Relaxed surfaces of ZrB (R-3m)

Miller indices refer to the conventional cell with roughly a = 3.2 Å, c = 19.0 Å. A slab's termination, or an adsorbate's site, needn't be the most stable one. Unless it was free, the lattice is the bulk crystal's, which may come from another functional.

A (0001) slab (4 B and 4 Zr atoms), relaxed in RPBE:
8
Lattice="3.2111 0 0 -1.6055 2.7809 0 0 0 24.7897" pbc="T T F"
Zr 0 0 7.536
B 1.606 0.927 9.231
B 0 1.854 9.226
Zr 0 0 10.948
Zr 0 1.854 13.842
B 0 0 15.563
B 1.606 0.927 15.559
Zr 0 1.854 17.253

A (0001) slab with H added as an adsorbate (16 B, 1 H and 16 Zr atoms), relaxed in RPBE with the first 16 atoms held:
33
Lattice="6.4222 0 0 -3.2111 5.5618 0 0 0 24.7897" pbc="T T F"
Zr 0 0 6.286
Zr 3.211 0 6.286
Zr -1.606 2.781 6.286
Zr 1.606 2.781 6.286
B 1.606 0.927 7.981
B 4.817 0.927 7.981
B 0 1.854 7.976
B 3.211 1.854 7.976
B 0 3.708 7.981
B 3.211 3.708 7.981
B -1.606 4.635 7.976
B 1.606 4.635 7.976
Zr 0 0 9.698
Zr 3.211 0 9.698
Zr -1.606 2.781 9.698
Zr 1.606 2.781 9.698
Zr -0.025 1.843 12.601
Zr 3.186 1.84 12.598
Zr -1.627 4.618 12.601
Zr 1.577 4.618 12.601
B 1.578 0.911 14.315
B 4.792 0.911 14.315
B 1.578 2.767 14.324
B 4.793 2.767 14.323
B -0.026 3.693 14.324
B 3.185 3.695 14.315
B -0.026 5.545 14.324
B 3.186 5.547 14.301
Zr -0.026 1.817 16.018
Zr 3.185 1.839 16.003
Zr -1.651 4.631 16.018
Zr 1.599 4.631 16.017
H 3.181 5.544 17.156

A (0001) slab with N added as an adsorbate (16 B, 1 N and 16 Zr atoms), relaxed in RPBE with the first 16 atoms held:
33
Lattice="6.4222 0 0 -3.2111 5.5618 0 0 0 24.7897" pbc="T T F"
Zr 0 0 6.286
Zr 3.211 0 6.286
Zr -1.606 2.781 6.286
Zr 1.606 2.781 6.286
B 1.606 0.927 7.981
B 4.817 0.927 7.981
B 0 1.854 7.976
B 3.211 1.854 7.976
B 0 3.708 7.981
B 3.211 3.708 7.981
B -1.606 4.635 7.976
B 1.606 4.635 7.976
Zr 0 0 9.698
Zr 3.211 0 9.698
Zr -1.606 2.781 9.698
Zr 1.606 2.781 9.698
Zr -0.009 1.859 12.575
Zr 3.22 1.859 12.575
Zr -1.606 4.624 12.575
Zr 1.606 4.635 12.584
B 1.606 0.927 14.216
B 0.004 0.002 14.301
B 3.207 0.002 14.301
B 4.817 0.925 14.297
B -1.606 2.781 14.339
B 1.606 2.776 14.301
B 0.002 3.709 14.297
B 3.21 3.709 14.297
Zr 1.606 4.635 15.957
Zr 0.055 1.822 16.074
Zr 3.156 1.822 16.074
Zr -1.606 4.698 16.074
N 1.606 0.927 17.154
